Relaxed surfaces of Hg2S3SeO14 (Pc)

Miller indices refer to the conventional cell with roughly a = 5.1 Å, b = 15.8 Å, c = 7.3 Å, beta = 108.5°. A slab's termination, or an adsorbate's site, needn't be the most stable one. Unless it was free, the lattice is the bulk crystal's, which may come from another functional.

A (010) slab (4 Hg, 28 O, 6 S and 2 Se atoms), relaxed in r2SCAN+rVV10 with the first 20 atoms held:
40
Lattice="5.0873 0 0 -2.3203 6.9078 0 0 0 30.5845" pbc="T T F"
O 0.039 6.383 11.835
O 4.917 0.502 11.968
Se 1.452 6.506 12.6
Hg 0.254 3.546 12.978
O 1.9 5.02 13.105
O 3.438 2.568 13.263
O 3.382 0.316 14.188
O 1.437 1.811 14.293
S 2.872 1.818 14.396
O -0.601 4.816 15.04
O 3.414 2.146 15.676
S -0.09 5.074 16.348
O 1.345 5.077 16.483
O -0.601 6.578 16.607
O -0.671 4.271 17.428
O 1.019 1.67 17.661
Hg 2.503 3.316 17.725
S 1.404 0.319 18.068
O -1.972 6.464 18.635
O 2.676 0.316 18.757
O 2.356 5.809 7.207
S 1.765 5.334 8.405
O 2.275 3.778 8.518
O 0.325 5.276 8.516
O 3.007 1.489 9.513
O 2.302 5.965 9.663
Hg 1.363 0.104 9.773
Se 2.632 3.002 10.099
O -1.242 3.814 10.75
O 1.23 2.865 10.906
O 1.484 3.864 19.804
O -0.901 3.235 19.985
S 0.238 3.885 20.549
Hg 1.462 6.758 20.834
O 0.48 0.929 20.937
O -0.063 5.27 21.026
O 2.48 1.66 22
O 0.539 3.182 21.981
S 1.044 1.614 22.15
O 0.478 1.214 23.384

A (010) slab (8 Hg, 56 O, 12 S and 4 Se atoms), relaxed in r2SCAN+rVV10 with the first 44 atoms held:
80
Lattice="5.0873 0 0 -2.3203 6.9078 0 0 0 46.3926" pbc="T T F"
O 1.437 1.811 14.293
S 2.872 1.818 14.396
O -0.601 4.816 15.04
O 3.414 2.146 15.676
S -0.09 5.074 16.348
O 1.345 5.077 16.483
O -0.601 6.578 16.607
O -0.671 4.271 17.428
O 1.019 1.67 17.661
Hg 2.503 3.316 17.725
S 1.404 0.319 18.068
O -1.972 6.464 18.635
O 2.676 0.316 18.757
O 1.516 3.77 19.798
O -0.812 3.01 19.92
S 0.244 3.773 20.486
Hg 1.343 6.769 20.83
O -0.142 5.124 20.893
O 0.489 0.817 21.126
O 0.559 3.124 21.948
O 2.505 1.623 22.072
S 1.07 1.62 22.206
O 2.254 5.6 22.878
O 0.56 1.363 23.515
S 1.712 5.272 24.159
O 0.277 5.265 24.262
O 2.222 3.77 24.366
O 2.278 6.022 25.291
O 3.06 1.566 25.449
Hg 1.414 0.092 25.576
Se 2.612 3.052 25.954
O 3.757 3.956 26.586
O 1.199 2.929 26.719
O 0.039 6.383 27.643
O 4.917 0.502 27.776
Se 1.452 6.506 28.408
Hg 0.254 3.546 28.786
O 1.9 5.02 28.913
O 3.438 2.568 29.071
O 3.382 0.316 29.996
O 1.437 1.811 30.101
S 2.872 1.818 30.204
O -0.601 4.816 30.848
O 3.414 2.146 31.484
O 2.337 5.765 7.268
S 1.716 5.262 8.44
O 2.191 3.695 8.522
O 0.275 5.228 8.524
O 2.936 1.392 9.465
O 2.252 5.847 9.724
Hg 1.29 0.035 9.79
Se 2.619 2.908 10.081
O -1.204 3.687 10.67
O 1.262 2.779 10.957
O 4.829 0.551 11.916
O -0.047 6.326 11.891
Se 1.414 6.493 12.579
Hg 0.251 3.554 12.976
O 1.94 5.002 13.049
O 3.431 2.576 13.252
O 3.398 0.303 14.207
S -0.051 5.086 32.146
O 1.396 5.101 32.253
O -0.572 6.605 32.395
O -0.602 4.274 33.251
O 1.039 1.695 33.516
Hg 2.543 3.337 33.517
S 1.481 0.337 33.894
O 2.781 0.349 34.533
O -1.874 6.44 34.471
O 1.554 3.942 35.593
O -0.835 3.349 35.846
S 0.332 3.972 36.375
Hg 1.604 6.815 36.638
O 0.592 1.034 36.702
O 0.069 5.361 36.872
O 2.596 1.72 37.793
O 0.672 3.259 37.795
S 1.16 1.684 37.934
O 0.581 1.256 39.154
